Relaxed point defects in HfTi3O8 (P-1)

Each is one defect in a periodic cell, named by the atoms that it adds and removes. Nearby atoms may have rearranged, and its site needn't be the most stable one. Unless it was free, the lattice is the bulk crystal's, which may come from another functional.

O in place of one Hf atom (Hf7O65Ti24, charge +2), loosely relaxed in r2SCAN:
96
Lattice="8.9514 5.0976 0.0483 -1.6598 10.185 0.0731 -1.0118 4.7909 9.8836" pbc="T T T"
Ti 0.352 4.06 0.184
Ti 5.411 4.025 0.271
Ti -0.451 9.047 0.302
Ti 4.532 9.087 0.323
O 6.095 5.792 0.905
O 5.224 10.885 0.93
O 1.251 5.65 1.015
O 0.324 11.065 1.129
O 3.283 7.458 1.231
O 8.147 7.558 1.208
O 2.521 12.549 1.202
O 6.976 14.944 1.248
O 3.818 4.891 1.274
O 7.857 9.958 1.334
O 7.351 12.507 1.283
O 2.955 9.962 1.356
O 1.681 3.072 1.467
O 0.703 8.372 1.621
O 5.626 8.38 1.639
O 4.778 13.455 1.675
O -0.309 11.939 1.913
Hf -0.067 6.494 2.303
Hf 4.831 6.547 2.286
Hf 3.986 11.561 2.322
Ti 3.166 3.818 2.713
Ti 7.317 8.599 2.78
Ti 2.306 8.689 2.766
Ti 6.402 13.788 2.799
O 6.499 6.855 3.445
O 1.586 6.894 3.489
O 5.631 11.951 3.513
O -0.725 5.132 3.722
O 4.11 5.227 3.733
O 1.657 12.21 3.671
O 2.935 12.941 3.73
O -0.293 2.653 3.836
O -1.094 7.7 3.783
O 3.805 7.788 3.771
O -1.619 10.117 3.758
O 3.363 10.232 3.818
O 1.879 4.271 3.944
O 1.05 9.394 4.049
O 6.019 9.349 4.079
O 5.073 14.452 4.067
Ti 6.003 16.21 4.719
Ti 2.624 6.052 4.765
Ti 6.708 11.104 4.758
Ti 4.509 8.963 5.148
Ti 1.887 10.817 5.076
Ti 0.336 3.838 5.179
Ti -0.548 8.924 5.18
Ti 3.688 14.176 5.35
O 1.099 5.599 5.882
O 0.231 10.696 5.942
O 5.149 10.723 5.925
O 4.349 15.836 5.955
O 3.26 7.182 6.176
O 2.953 9.757 6.241
O 7.823 9.815 6.224
O 7.329 12.304 6.205
O 2.467 12.252 6.25
O 2.112 14.895 6.273
O 6.975 14.913 6.286
O 6.515 17.377 6.281
O 0.585 8.109 6.469
O 5.48 8.113 6.496
O -0.238 13.208 6.551
O 4.66 13.225 6.572
Ti -0.127 6.291 7.16
Ti -0.991 11.402 7.241
Ti 3.095 16.503 7.24
Ti 3.975 11.398 7.285
Hf 2.228 8.443 7.681
Hf 7.151 8.466 7.651
Hf 6.336 13.533 7.711
Hf 1.396 13.565 7.743
O 1.459 6.608 8.346
O 0.584 11.722 8.424
O 5.549 11.677 8.394
O 4.688 16.773 8.394
O -0.768 5.013 8.613
O -1.083 7.507 8.712
O 3.789 7.512 8.691
O -1.611 10.076 8.688
O 3.235 10.122 8.652
O 2.438 15.214 8.685
O -1.956 12.593 8.774
O 2.938 12.626 8.777
O 0.962 9.189 9.049
O 5.885 9.163 9.043
O 5.058 14.249 9.106
O 0.144 14.362 9.204
Ti 1.72 10.945 9.681
Ti 5.736 16.026 9.73
Ti 1.018 16.112 9.654
Ti 6.691 10.932 9.774

O in place of one Hf atom (Hf7O65Ti24, charge +1, atomic moments summing to 0.9 μB), loosely relaxed in r2SCAN:
96
Lattice="8.9514 5.0976 0.0483 -1.6598 10.185 0.0731 -1.0118 4.7909 9.8836" pbc="T T T"
Ti 0.308 4.036 0.206
Ti 5.422 4.029 0.268
Ti -0.479 9.033 0.305
Ti 4.532 9.087 0.33
O 6.097 5.804 0.906
O 5.22 10.901 0.919
O 1.249 5.619 1.038
O 8.114 7.617 1.144
O 0.356 11.06 1.116
O 3.266 7.448 1.24
O 2.535 12.556 1.197
O 3.824 4.89 1.283
O 7.366 12.524 1.271
O 6.993 14.962 1.258
O 2.959 9.967 1.355
O 7.849 10.007 1.353
O 1.67 3.05 1.491
O 0.699 8.378 1.625
O 5.589 8.396 1.656
O 4.785 13.465 1.681
O -0.3 11.897 1.897
Hf -0.067 6.495 2.306
Hf 4.826 6.551 2.288
Hf 3.989 11.57 2.32
Ti 3.17 3.816 2.711
Ti 7.326 8.597 2.739
Ti 2.301 8.687 2.763
Ti 6.416 13.815 2.77
O 6.503 6.858 3.429
O 1.588 6.891 3.496
O 5.637 11.956 3.502
O -0.717 5.138 3.732
O 4.11 5.226 3.735
O 1.655 12.205 3.677
O 2.93 12.937 3.737
O -0.291 2.659 3.822
O -1.092 7.712 3.773
O 3.802 7.79 3.777
O -1.609 10.127 3.78
O 3.365 10.239 3.817
O 1.886 4.264 3.952
O 1.054 9.394 4.054
O 6.027 9.353 4.068
O 5.08 14.465 4.062
Ti 6.707 11.108 4.745
Ti 6.005 16.222 4.711
Ti 2.618 6.042 4.772
Ti 4.525 8.973 5.136
Ti 1.9 10.81 5.089
Ti 0.325 3.834 5.178
Ti -0.558 8.926 5.18
Ti 3.699 14.183 5.342
O 1.095 5.592 5.885
O 0.231 10.697 5.943
O 5.15 10.726 5.914
O 4.349 15.841 5.945
O 3.251 7.164 6.185
O 2.961 9.739 6.242
O 7.819 9.817 6.231
O 7.332 12.307 6.191
O 2.463 12.236 6.265
O 2.116 14.882 6.272
O 6.978 14.914 6.301
O 6.516 17.383 6.274
O 0.586 8.109 6.469
O 5.479 8.111 6.485
O -0.24 13.204 6.553
O 4.656 13.228 6.569
Ti -0.135 6.291 7.169
Ti -0.996 11.397 7.242
Ti 3.097 16.503 7.232
Ti 3.993 11.393 7.299
Hf 2.218 8.441 7.688
Hf 7.138 8.472 7.654
Hf 6.33 13.528 7.715
Hf 1.395 13.556 7.748
O 1.465 6.598 8.354
O 0.576 11.713 8.433
O 5.547 11.677 8.382
O 4.686 16.773 8.384
O -0.761 5.005 8.622
O -1.071 7.501 8.678
O 3.789 7.505 8.685
O -1.61 10.067 8.702
O 3.223 10.12 8.656
O 2.447 15.212 8.674
O -1.965 12.585 8.764
O 2.933 12.625 8.786
O 5.874 9.163 9.039
O 0.958 9.167 9.068
O 5.065 14.245 9.117
O 0.15 14.357 9.208
Ti 1.046 16.11 9.647
Ti 1.701 10.922 9.695
Ti 5.735 16.028 9.726
Ti 6.703 10.958 9.801

O in place of one Hf atom (Hf7O65Ti24, charge +3, atomic moments summing to 0.9 μB), loosely relaxed in r2SCAN:
96
Lattice="8.9514 5.0976 0.0483 -1.6598 10.185 0.0731 -1.0118 4.7909 9.8836" pbc="T T T"
Ti 0.437 4.258 0.068
Ti 5.415 4.029 0.273
Ti -0.335 9.023 0.298
Ti 4.544 9.097 0.359
O 0.241 10.936 0.825
O 6.194 5.803 0.926
O 1.318 5.733 1.013
O 5.234 10.872 0.978
O 3.859 4.915 1.231
O 3.352 7.497 1.233
O 2.458 12.579 1.216
O 2.958 9.973 1.342
O 7.359 12.439 1.294
O 6.972 14.725 1.275
O 7.981 9.78 1.404
O 1.479 3.089 1.459
O 8.644 6.771 1.515
O 0.734 8.335 1.619
O 5.718 8.361 1.612
O 1.04 1.75 1.74
O 4.767 13.431 1.664
Hf -0.056 6.461 2.316
Hf 4.884 6.55 2.276
Hf 3.947 11.575 2.322
Ti 3.126 3.818 2.639
Ti 2.314 8.701 2.773
Ti 7.229 8.686 2.908
Ti 6.339 13.718 2.91
O 1.58 6.927 3.494
O 6.485 6.897 3.493
O 5.568 11.98 3.577
O 4.094 5.229 3.683
O 1.584 12.227 3.654
O 2.866 12.961 3.709
O -0.76 5.174 3.763
O -1.121 7.679 3.828
O 3.815 7.79 3.763
O -1.658 10.09 3.784
O 3.336 10.238 3.809
O -0.326 2.696 3.859
O 1.857 4.318 3.88
O 1.028 9.403 4.043
O 5.974 9.406 4.087
O 5.011 14.486 4.062
Ti 2.66 6.079 4.718
Ti 5.983 16.213 4.749
Ti 6.708 11.138 4.819
Ti 1.85 10.836 5.039
Ti 0.361 3.862 5.152
Ti -0.563 8.945 5.196
Ti 4.457 8.956 5.19
Ti 3.648 14.164 5.353
O 1.125 5.622 5.854
O 0.223 10.716 5.936
O 5.142 10.714 5.948
O 4.339 15.826 5.978
O 3.275 7.237 6.151
O 2.929 9.796 6.224
O 7.839 9.813 6.183
O 2.463 12.302 6.217
O 2.085 14.937 6.24
O 7.33 12.302 6.28
O 6.977 14.913 6.306
O 6.509 17.366 6.295
O 0.571 8.131 6.491
O 5.495 8.118 6.474
O -0.237 13.229 6.538
O 4.661 13.243 6.565
Ti -0.056 6.291 7.12
Ti -0.984 11.443 7.234
Ti 3.952 11.423 7.243
Ti 3.089 16.519 7.236
Hf 7.179 8.479 7.623
Hf 2.256 8.468 7.656
Hf 1.42 13.595 7.707
Hf 6.321 13.554 7.74
O 1.46 6.643 8.31
O 5.506 11.711 8.368
O 0.6 11.764 8.416
O 4.66 16.823 8.417
O -0.807 5.044 8.539
O 3.27 10.163 8.628
O 3.782 7.544 8.707
O -1.615 10.136 8.693
O 2.421 15.255 8.67
O -1.941 12.622 8.76
O 2.929 12.651 8.779
O -1.238 7.542 8.965
O 5.876 9.193 8.989
O 1.004 9.265 8.993
O 5.042 14.297 9.1
O 0.16 14.366 9.172
Ti 6.633 10.88 9.6
Ti 1.795 11.035 9.652
Ti 0.988 16.147 9.674
Ti 5.685 16.055 9.711

O in place of one Ti atom (Hf8O65Ti23, charge +2), loosely relaxed in r2SCAN:
96
Lattice="8.9514 5.0976 0.0483 -1.6598 10.185 0.0731 -1.0118 4.7909 9.8836" pbc="T T T"
Ti 0.329 4.003 0.271
Ti 5.369 4.038 0.252
Ti -0.338 9.16 0.362
Ti 4.466 9.12 0.514
O 1.052 5.841 0.863
O 6.107 5.801 0.898
O 5.311 10.831 0.905
O 0.362 10.942 0.945
O 3.389 7.473 1.168
O 8.199 7.495 1.195
O 2.503 12.573 1.236
O 3.825 4.867 1.326
O 2.981 9.974 1.402
O 7.37 12.579 1.424
O 7.042 15.082 1.36
O 1.552 3.332 1.589
O 7.883 9.97 1.555
O 4.833 13.448 1.628
O 0.762 8.42 1.705
O 5.668 8.366 1.664
Hf 4.871 6.499 2.311
Hf -0.917 11.646 2.331
Hf 4.017 11.632 2.309
Hf -0.051 6.551 2.38
Ti 3.124 3.587 2.69
Ti 2.315 8.712 2.85
Ti 7.226 8.68 2.816
Ti 6.421 13.785 2.764
O 6.559 6.822 3.507
O 1.633 6.904 3.507
O 5.655 11.936 3.509
O 0.788 11.992 3.45
O -0.176 2.81 3.678
O -1.612 10.259 3.721
O 4.189 5.173 3.763
O -1.104 7.803 3.817
O 3.841 7.772 3.786
O 3.349 10.276 3.784
O 2.978 12.844 3.794
O -0.718 5.267 3.868
O 1.96 4.338 4.019
O 6.022 9.344 4.108
O 1.086 9.427 4.134
O 5.092 14.4 4.055
Ti 1.912 11.208 4.727
Ti 2.742 6.05 4.756
Ti 6.641 11.122 4.815
Ti 5.803 15.943 4.83
Ti 0.314 4.098 4.992
Ti -0.531 8.946 5.247
Ti 4.464 8.892 5.257
Ti 3.554 13.99 5.267
O 0.251 10.709 5.711
O 1.178 5.593 5.93
O 5.184 10.593 5.967
O 4.363 15.693 6.046
O 6.903 14.725 6.149
O 3.325 7.251 6.184
O 2.941 9.832 6.219
O 2.443 12.359 6.191
O 6.815 17.322 6.218
O 7.884 9.729 6.274
O 7.356 12.191 6.252
O 2.108 14.926 6.269
O 4.718 13.048 6.35
O 5.602 8.023 6.455
O 0.575 8.115 6.495
O -0.222 13.178 6.468
O -0.863 11.964 6.693
Ti -0.112 6.275 7.219
Ti 3.95 11.312 7.197
Ti 3.11 16.492 7.314
Hf 6.307 13.47 7.624
Hf 2.223 8.516 7.665
Hf 7.183 8.452 7.736
Hf 1.473 13.642 7.766
O 1.466 6.639 8.323
O 5.543 11.617 8.308
O 4.707 16.747 8.416
O 1.178 11.833 8.481
O -0.773 5.025 8.627
O 3.405 12.959 8.606
O -1.114 7.484 8.692
O 3.79 7.586 8.687
O 3.279 10.15 8.683
O 4.501 13.939 8.736
O 2.359 15.283 8.733
O 5.906 9.168 9.048
O -2.041 12.656 8.962
O 6.864 14.92 8.967
O 0.908 9.158 9.054
O 0.12 14.29 9.07
Ti 6.636 10.951 9.669
Ti 0.857 16.113 9.722
Ti 1.651 10.786 9.815
Ti 5.854 16.23 9.79

O in place of one Ti atom (Hf8O65Ti23, charge +4, atomic moments summing to 1.7 μB), loosely relaxed in r2SCAN:
96
Lattice="8.9514 5.0976 0.0483 -1.6598 10.185 0.0731 -1.0118 4.7909 9.8836" pbc="T T T"
Ti 5.364 4.047 0.232
Ti 0.316 3.995 0.301
Ti -0.348 9.184 0.373
Ti 4.547 9.154 0.478
O 1.082 5.849 0.899
O 6.121 5.794 0.895
O 5.365 10.832 0.874
O 0.357 10.949 0.963
O 3.378 7.494 1.225
O 8.22 7.497 1.228
O 3.829 4.879 1.307
O 3.019 9.985 1.279
O 2.491 12.574 1.253
O 7.432 12.609 1.418
O 7.037 15.096 1.399
O 1.571 3.326 1.614
O 7.917 9.962 1.579
O 4.844 13.44 1.603
O 5.686 8.356 1.652
O 0.785 8.493 1.804
Hf 4.041 11.617 2.241
Hf 4.923 6.457 2.323
Hf -0.025 6.562 2.401
Hf -0.912 11.642 2.377
Ti 2.509 8.539 2.583
Ti 3.137 3.584 2.671
Ti 6.392 13.781 2.74
Ti 7.252 8.667 2.813
O 6.588 6.801 3.49
O 5.63 11.905 3.482
O 0.811 11.976 3.512
O 1.624 7.016 3.576
O -0.168 2.794 3.732
O 4.194 5.115 3.737
O 3.294 10.166 3.66
O -1.165 7.738 3.819
O 3.907 7.686 3.786
O -1.581 10.218 3.785
O 3.05 12.794 3.792
O -0.722 5.266 3.867
O 1.944 4.375 3.993
O 6.025 9.329 4.097
O 5.105 14.394 4.052
O 0.875 9.627 4.482
Ti 2.122 11.297 4.671
Ti 2.767 6.045 4.756
Ti 6.617 11.105 4.784
Ti 5.805 15.949 4.83
Ti 0.317 4.157 4.993
Ti 4.474 8.871 5.244
Ti -0.763 8.752 5.335
Ti 3.572 14.006 5.279
O 0.474 10.424 5.506
O 1.194 5.612 5.943
O 5.177 10.598 5.948
O 4.337 15.702 6.021
O 3.32 7.262 6.181
O 2.943 9.847 6.173
O 7.319 12.244 6.245
O 2.452 12.376 6.196
O 6.862 14.768 6.239
O 2.091 14.916 6.24
O 7.887 9.802 6.299
O 6.66 17.378 6.266
O 4.725 13.049 6.351
O -0.288 13.102 6.437
O 5.593 8.046 6.454
O 0.542 8.105 6.516
O -1.049 12.007 6.71
Ti -0.11 6.282 7.247
Ti 3.964 11.318 7.201
Ti 3.109 16.5 7.314
Hf 2.238 8.508 7.643
Hf 7.165 8.495 7.739
Hf 6.27 13.472 7.688
Hf 1.437 13.651 7.754
O 1.456 6.647 8.327
O 5.526 11.625 8.335
O 4.713 16.763 8.401
O 1.173 11.838 8.479
O 3.378 12.981 8.593
O -0.765 5.036 8.666
O -1.132 7.481 8.713
O 3.782 7.595 8.696
O 3.273 10.145 8.661
O 4.45 13.988 8.665
O 2.328 15.311 8.678
O 0.895 9.149 9.047
O 5.894 9.191 9.049
O -2.043 12.696 8.951
O 6.875 14.926 9.008
O 0.107 14.287 9.081
Ti 6.649 10.959 9.689
Ti 0.85 16.117 9.721
Ti 1.631 10.734 9.773
Ti 5.897 16.286 9.761

O in place of one Ti atom (Hf8O65Ti23, charge +1, atomic moments summing to 0.9 μB), loosely relaxed in r2SCAN:
96
Lattice="8.9514 5.0976 0.0483 -1.6598 10.185 0.0731 -1.0118 4.7909 9.8836" pbc="T T T"
Ti 0.336 4.002 0.275
Ti 5.375 4.03 0.27
Ti -0.333 9.161 0.364
Ti 4.473 9.111 0.508
O 1.054 5.821 0.864
O 6.111 5.796 0.907
O 5.307 10.825 0.906
O 0.367 10.934 0.953
O 3.413 7.455 1.152
O 8.204 7.492 1.182
O 2.501 12.553 1.247
O 3.83 4.852 1.33
O 2.986 9.964 1.384
O 7.359 12.566 1.43
O 7.05 15.076 1.384
O 1.563 3.319 1.587
O 0.775 8.38 1.645
O 7.892 9.959 1.564
O 4.833 13.438 1.631
O 5.673 8.361 1.663
Hf 4.878 6.486 2.317
Hf -0.917 11.648 2.331
Hf 4.013 11.618 2.327
Hf -0.054 6.549 2.377
Ti 3.133 3.566 2.704
Ti 2.334 8.684 2.819
Ti 7.227 8.681 2.823
Ti 6.439 13.779 2.787
O 6.572 6.817 3.509
O 1.662 6.854 3.463
O 5.668 11.934 3.511
O 0.775 11.968 3.474
O -0.17 2.827 3.666
O 4.198 5.155 3.76
O 3.857 7.744 3.787
O -1.083 7.831 3.818
O 3.388 10.245 3.783
O -1.582 10.289 3.751
O 2.983 12.838 3.786
O -0.713 5.279 3.874
O 1.97 4.308 4.038
O 1.14 9.362 4.033
O 6.037 9.344 4.113
O 5.112 14.399 4.061
Ti 1.855 11.121 4.747
Ti 2.742 6.035 4.751
Ti 6.66 11.137 4.83
Ti 5.815 15.945 4.852
Ti 0.31 4.093 5.002
Ti 4.46 8.898 5.238
Ti -0.454 9.036 5.256
Ti 3.548 13.966 5.259
O 0.394 10.652 5.839
O 1.175 5.6 5.919
O 5.195 10.599 5.968
O 4.352 15.685 6.045
O 3.319 7.233 6.185
O 2.968 9.808 6.216
O 2.464 12.342 6.197
O 6.926 14.765 6.155
O 2.101 14.906 6.248
O 6.671 17.412 6.227
O 7.871 9.784 6.276
O 7.348 12.215 6.258
O 4.735 13.052 6.342
O 5.584 8.033 6.457
O 0.596 8.097 6.474
O -0.3 13.198 6.493
O -1.015 12.021 6.741
Ti -0.121 6.291 7.206
Ti 3.95 11.324 7.181
Ti 3.108 16.488 7.302
Hf 6.313 13.497 7.612
Hf 2.228 8.516 7.667
Hf 7.168 8.479 7.723
Hf 1.439 13.635 7.737
O 1.458 6.646 8.324
O 5.542 11.643 8.316
O 4.687 16.762 8.416
O 1.156 11.848 8.505
O -0.791 5.047 8.628
O 3.395 12.973 8.592
O -1.109 7.512 8.678
O 3.778 7.592 8.699
O 3.267 10.169 8.674
O 4.489 13.957 8.721
O 2.339 15.286 8.705
O 0.909 9.158 9.047
O 5.889 9.181 9.047
O -2.078 12.681 8.971
O 6.851 14.938 8.975
O 0.109 14.304 9.057
Ti 6.627 10.962 9.66
Ti 0.856 16.111 9.712
Ti 1.653 10.784 9.813
Ti 5.835 16.248 9.787

O in place of one Ti atom (Hf8O65Ti23, charge +3, atomic moments summing to 0.9 μB), loosely relaxed in r2SCAN:
96
Lattice="8.9514 5.0976 0.0483 -1.6598 10.185 0.0731 -1.0118 4.7909 9.8836" pbc="T T T"
Ti 5.373 4.047 0.229
Ti 0.32 3.994 0.3
Ti -0.349 9.175 0.382
Ti 4.538 9.156 0.482
O 6.123 5.797 0.892
O 1.083 5.851 0.906
O 5.356 10.837 0.88
O 0.36 10.944 0.97
O 3.372 7.503 1.24
O 8.215 7.495 1.222
O 3.83 4.883 1.302
O 3.015 9.988 1.288
O 2.495 12.574 1.252
O 7.422 12.597 1.428
O 7.036 15.09 1.395
O 1.571 3.318 1.587
O 5.682 8.355 1.649
O 7.918 9.959 1.577
O 4.841 13.441 1.611
O 0.781 8.48 1.8
Hf 4.922 6.462 2.324
Hf 4.031 11.621 2.26
Hf -0.03 6.556 2.409
Hf -0.908 11.642 2.373
Ti 2.493 8.553 2.61
Ti 3.123 3.589 2.68
Ti 7.25 8.676 2.819
Ti 6.392 13.787 2.763
O 6.582 6.81 3.499
O 5.632 11.915 3.488
O 0.793 12.019 3.511
O 1.616 7.028 3.584
O -0.169 2.801 3.705
O 4.192 5.12 3.735
O 3.28 10.175 3.668
O 3.903 7.691 3.792
O -1.153 7.755 3.831
O -1.604 10.236 3.775
O 3.026 12.799 3.795
O -0.724 5.265 3.872
O 1.922 4.41 3.954
O 6.021 9.34 4.097
O 5.099 14.403 4.061
O 0.877 9.632 4.439
Ti 2.76 6.045 4.75
Ti 2.062 11.271 4.681
Ti 6.633 11.118 4.794
Ti 5.819 15.974 4.849
Ti 0.326 4.117 5.01
Ti -0.708 8.785 5.339
Ti 4.481 8.873 5.25
Ti 3.572 13.995 5.276
O 0.464 10.441 5.554
O 1.198 5.594 5.94
O 5.183 10.602 5.947
O 4.341 15.698 6.025
O 3.322 7.248 6.188
O 2.962 9.828 6.183
O 2.454 12.349 6.198
O 6.874 14.767 6.23
O 2.092 14.905 6.227
O 6.653 17.389 6.249
O 7.883 9.805 6.288
O 7.334 12.246 6.251
O 4.728 13.047 6.353
O -0.278 13.141 6.422
O 5.596 8.039 6.456
O 0.554 8.075 6.528
O -1.003 11.957 6.628
Ti -0.101 6.277 7.233
Ti 3.961 11.315 7.192
Ti 3.113 16.487 7.312
Hf 2.236 8.504 7.645
Hf 7.192 8.477 7.719
Hf 6.277 13.475 7.677
Hf 1.408 13.646 7.733
O 1.459 6.644 8.338
O 5.528 11.627 8.329
O 4.715 16.759 8.408
O 1.181 11.845 8.495
O 3.373 12.98 8.594
O -0.762 5.025 8.657
O -1.132 7.479 8.717
O 3.786 7.594 8.695
O 3.275 10.146 8.661
O 4.454 13.986 8.675
O 2.317 15.306 8.668
O 0.892 9.167 9.031
O 5.907 9.179 9.043
O -2.037 12.683 8.961
O 6.872 14.925 8.998
O 0.108 14.286 9.096
Ti 6.65 10.953 9.677
Ti 0.853 16.111 9.727
Ti 1.636 10.734 9.783
Ti 5.894 16.278 9.765
